Relaxed structures from a DFT study of interstitial F in amorphous InGaZnO4 (cooled at 3 K/ps)

They can include metastable forms and reference structures, such as a clean host or a free molecule. Learned potentials proposed many of the starting structures, and made any amorphous part.

A periodic cell (FGa24In24O96Zn24, charge -1), relaxed in r2SCAN:
169
Lattice="12.854 0 0 0 12.854 0 0 0 12.854" pbc="T T T"
In 3.428 4.013 0.017
O 0.233 7.84 0.188
In 6.042 11.789 0.412
O 12.632 2.42 0.471
O 5.105 2.781 0.639
O 1.764 0.007 0.702
Ga 11.946 4.097 0.838
In 11.674 11.603 0.79
Zn 1.367 6.193 0.867
O 10.528 9.909 0.92
O 7.813 10.708 0.941
O 9.88 12.724 0.915
O 10.287 7.121 1.138
Ga 1.731 8.896 1.05
In 3.663 1.003 1.213
O 7.388 6.926 1.239
Ga 11.633 8.47 1.189
O 7.887 2.635 1.326
In 5.503 6.057 1.265
O 0.335 10.164 1.329
Zn 9.71 1.742 1.45
O 2.492 2.774 1.498
Zn 8.602 4.501 1.608
O 3.456 5.345 1.734
O 10.439 3.628 1.793
O 2.909 10.203 1.759
O 0.175 5.111 1.882
In 7.077 8.893 1.871
O 5.539 0.379 1.991
In 0.806 1.69 2.111
O 4.884 7.931 2.082
O 1.772 7.507 2.347
Zn 9.04 11.076 2.434
O 12.521 12.713 2.432
O 5.771 10.493 2.499
In 6.088 2.609 2.554
In 1.462 11.482 2.587
O 6.125 4.757 2.751
Ga 4.262 9.553 2.765
O 2.422 0.428 3.071
Zn 3.443 6.875 3.057
O 11.823 8.289 3.131
Zn 3.025 3.996 3.161
O 8.72 9.021 3.16
In 10.002 7.028 3.324
O 10.256 1.361 3.375
O 8.705 5.375 3.354
O 4.275 2.578 3.623
Zn 6.12 12.144 3.557
In 0.378 6.311 3.684
O 12.826 2.547 3.822
O 10.574 11.156 3.849
O 8.004 12.179 3.808
Ga 11.409 0.014 3.894
In 10.999 3.605 3.87
Ga 7.018 5.699 4.063
O 11.397 5.594 4.204
Ga 3.6 1.049 4.337
Ga 11.737 9.73 4.311
O 6.912 2.123 4.374
O 0.618 10.548 4.374
O 6.655 7.498 4.461
O 3.688 9.362 4.488
O 1.8 4.728 4.568
O 3.994 6.309 4.75
O 4.547 12.362 4.717
In 8.7 1.346 4.752
Zn 8.201 8.515 4.996
O 1.241 7.407 5.246
Zn 1.864 9.182 5.181
Zn 1.136 2.956 5.331
O 9.905 7.687 5.336
Zn 8.914 11.342 5.299
O 12.124 0.19 5.557
O 10.003 2.967 5.584
O 2.562 1.675 5.676
O 6.752 4.916 5.699
In 4.929 7.984 5.669
Zn 6.342 3.03 5.924
Ga 2.479 6.11 5.866
Ga 4.015 11.246 6.086
O 11.627 9.896 6.177
O 9.168 0.092 6.279
Zn 11.371 1.681 6.502
O 8.536 9.831 6.454
O 5.29 9.984 6.471
In 0.238 11.491 6.53
O 2.293 10.616 6.601
Zn 10.392 6.633 6.782
O 4.991 2.53 7.121
O 0.133 2.8 7.056
O 3.505 7.282 7.149
Ga 3.479 1.533 7.244
Ga 6.925 5.791 7.276
O 1.511 5.507 7.377
O 6.331 7.599 7.384
Ga 10.231 9.633 7.375
F 1.312 0.294 7.537
O 7.683 2.67 7.544
O 11.261 5.139 7.541
O 4.045 12.591 7.456
In 9.535 3.835 7.629
Ga 0.06 4.493 7.813
O 8.669 5.792 7.776
In 6.847 9.812 7.756
Zn 8.508 0.817 7.908
O 10.319 1.933 8.053
O 10.21 8.036 8.309
O 6.937 11.914 8.301
O 10.147 11.046 8.523
O 2.674 2.442 8.585
O 5.798 5.044 8.555
Zn 1.828 7.009 8.57
O 0.252 11.112 8.609
In 4.797 6.951 8.818
In 2.275 10.728 8.815
In 6.058 2.893 8.873
Ga 5.248 12.304 8.868
In 0.782 1.735 9.005
Zn 8.653 7.143 9.313
O 2.048 8.725 9.33
Zn 2.816 4.093 9.533
O 0.604 3.971 9.592
O 4.225 10.924 9.588
Zn 8.504 11.448 9.571
O 5.176 1.083 9.704
O 3.177 5.949 9.735
O 7.568 9.589 9.655
O 8.764 0.644 9.865
Ga 10.169 1.912 9.927
O 9.793 3.755 9.852
O 11.942 1.141 10.002
Zn 11.25 7.763 9.978
In 11.581 11.32 10.036
O 0.157 6.811 10.072
O 6.946 6.954 10.206
O 2.02 0.541 10.47
O 4.753 8.278 10.479
O 6.773 3.444 10.736
Ga 3.718 1.232 10.836
O 11.854 9.395 10.814
Zn 6.439 5.285 10.911
O 9.846 6.711 10.889
Ga 0.349 5.213 10.953
Ga 6.591 8.707 10.991
O 3.488 3.031 11.078
In 0.907 8.666 11.083
Ga 9.958 4.875 11.237
Ga 3.904 9.834 11.218
O 2.133 10.626 11.229
O 9.698 11.417 11.239
Zn 3.481 6.777 11.496
O 12.523 12.198 11.839
Zn 12.041 1.351 11.923
O 10.068 1.774 11.901
Ga 1.577 12.259 11.861
Ga 9.11 0.167 11.972
O 11.697 4.747 11.966
O 1.832 5.325 12.08
O 5.527 10.083 12.105
O 4.92 5.593 12.182
O 8.05 8.518 12.172
O 4.294 0.144 12.259
O 7.301 0.303 12.26
O 2.754 8.396 12.331
In 6.789 2.275 12.374
Zn 9.117 10.054 12.449
O 8.644 5.077 12.554
Ga 8.841 6.958 12.789

A periodic cell (FGa24In24O96Zn24, charge -1), relaxed in HSE06:
169
Lattice="12.854 0 0 0 12.854 0 0 0 12.854" pbc="T T T"
In 3.43 4.013 0.036
O 0.213 7.853 0.203
In 6.049 11.786 0.387
O 12.632 2.408 0.492
O 5.107 2.773 0.651
O 1.778 12.847 0.692
Ga 11.947 4.081 0.844
In 11.682 11.608 0.78
Zn 1.324 6.205 0.852
O 10.538 9.927 0.916
O 9.871 12.698 0.913
O 7.778 10.671 0.955
O 10.266 7.144 1.148
Ga 1.719 8.891 1.065
In 3.669 0.996 1.204
O 7.341 7.003 1.197
Ga 11.616 8.477 1.201
O 7.878 2.633 1.311
In 5.493 6.08 1.279
O 0.339 10.178 1.324
Zn 9.701 1.73 1.441
O 2.5 2.754 1.493
Zn 8.613 4.492 1.602
O 3.474 5.325 1.75
O 10.442 3.619 1.802
O 2.89 10.183 1.796
O 0.173 5.098 1.88
O 5.533 0.347 1.961
In 7.072 8.899 1.976
In 0.818 1.686 2.112
O 4.853 7.919 2.113
O 1.754 7.488 2.347
Zn 9.037 11.135 2.405
O 12.524 12.718 2.421
O 5.76 10.461 2.549
In 6.095 2.624 2.552
In 1.456 11.486 2.577
O 6.142 4.77 2.735
Ga 4.245 9.538 2.792
O 2.416 0.421 3.063
Zn 3.424 6.856 3.067
O 11.809 8.309 3.135
Zn 3.043 3.979 3.165
O 8.737 9.028 3.195
O 8.693 5.421 3.319
In 10.018 7.032 3.34
O 10.254 1.355 3.371
Zn 6.11 12.136 3.544
O 4.288 2.548 3.606
In 0.391 6.279 3.688
O 12.832 2.537 3.818
O 10.576 11.177 3.843
O 7.996 12.194 3.798
Ga 11.42 0.024 3.887
In 11.014 3.593 3.867
Ga 7.021 5.712 4.055
O 11.406 5.58 4.171
Ga 3.594 1.033 4.329
Ga 11.734 9.755 4.298
O 6.946 2.161 4.357
O 0.614 10.559 4.368
O 6.643 7.51 4.452
O 3.677 9.342 4.512
O 1.807 4.723 4.564
In 8.708 1.348 4.744
O 4.53 12.347 4.709
O 3.986 6.309 4.768
Zn 8.207 8.496 5.016
O 1.24 7.397 5.233
Zn 1.847 9.184 5.174
Zn 1.144 2.952 5.333
O 9.893 7.647 5.348
Zn 8.925 11.349 5.277
O 12.108 0.184 5.56
O 10.015 2.967 5.574
O 2.59 1.692 5.672
O 6.774 4.931 5.69
In 4.921 7.976 5.68
Zn 6.366 3.044 5.923
Ga 2.476 6.114 5.874
Ga 4.006 11.246 6.092
O 11.617 9.908 6.165
O 9.135 0.099 6.269
O 8.536 9.841 6.448
Zn 11.382 1.701 6.501
O 5.271 9.979 6.481
In 0.223 11.496 6.533
O 2.277 10.629 6.607
Zn 10.38 6.627 6.819
O 5.019 2.539 7.124
O 0.144 2.809 7.059
Ga 3.506 1.555 7.239
O 3.516 7.272 7.168
Ga 6.931 5.789 7.272
O 1.503 5.515 7.372
O 6.331 7.592 7.37
Ga 10.227 9.629 7.367
O 4.062 12.612 7.429
F 1.292 0.304 7.528
O 11.263 5.121 7.548
O 7.696 2.684 7.559
In 9.542 3.834 7.648
In 6.843 9.828 7.731
Ga 0.066 4.494 7.82
O 8.666 5.78 7.792
Zn 8.529 0.832 7.912
O 10.323 1.941 8.055
O 10.215 8.043 8.307
O 6.924 11.906 8.32
O 5.802 5.036 8.538
O 10.154 11.031 8.527
O 2.689 2.444 8.582
Zn 1.855 6.998 8.584
O 0.244 11.13 8.608
In 4.822 6.942 8.823
In 2.249 10.7 8.804
In 6.073 2.9 8.874
Ga 5.234 12.313 8.856
In 0.807 1.742 9.002
Zn 8.643 7.142 9.331
O 2.027 8.725 9.337
O 0.623 3.982 9.593
Zn 2.818 4.092 9.559
O 7.548 9.571 9.615
O 4.189 10.942 9.56
Zn 8.504 11.429 9.564
O 5.164 1.093 9.688
O 3.204 5.951 9.742
O 8.799 0.634 9.868
Ga 10.189 1.917 9.932
O 9.783 3.747 9.873
O 11.972 1.214 10.007
Zn 11.264 7.742 9.97
In 11.574 11.27 10.04
O 0.172 6.802 10.094
O 6.91 6.94 10.193
O 2.02 0.559 10.484
O 4.746 8.289 10.472
Ga 3.718 1.244 10.833
O 6.745 3.431 10.753
O 11.876 9.373 10.804
Zn 6.429 5.277 10.942
O 9.859 6.694 10.862
Ga 0.355 5.203 10.963
Ga 6.59 8.707 10.973
O 3.485 3.036 11.1
In 0.916 8.652 11.097
Ga 9.961 4.881 11.245
Ga 3.905 9.853 11.185
O 2.138 10.625 11.228
O 9.691 11.4 11.236
Zn 3.491 6.785 11.501
O 12.517 12.193 11.823
Ga 9.117 0.16 11.946
Zn 12.055 1.357 11.922
O 10.081 1.753 11.912
Ga 1.574 12.256 11.85
O 11.7 4.732 11.972
O 1.833 5.316 12.091
O 8.098 8.51 12.073
O 5.525 10.11 12.067
O 4.916 5.597 12.21
O 4.311 0.17 12.252
O 7.313 0.3 12.257
O 2.728 8.389 12.34
In 6.766 2.253 12.38
Zn 9.104 10.053 12.473
O 8.648 5.109 12.56
Ga 8.826 6.982 12.802
